Relaxed crystal structures

AlH3 (Pm-3m), relaxed in r2SCAN:
{"group": "Pm-3m", "cell": {"a": 3.387}, "sites": [["H", "3c", 0, 0.5, 0.5], ["Al", "1b", 0.5, 0.5, 0.5]]}

Cu3P (Pm-3m), relaxed in r2SCAN:
{"group": "Pm-3m", "cell": {"a": 4.341}, "sites": [["Cu", "3c", 0, 0.5, 0.5], ["P", "1b", 0.5, 0.5, 0.5]]}

Au3N (Pm-3m), relaxed in r2SCAN:
{"group": "Pm-3m", "cell": {"a": 4.281}, "sites": [["Au", "3c", 0, 0.5, 0.5], ["N", "1b", 0.5, 0.5, 0.5]]}
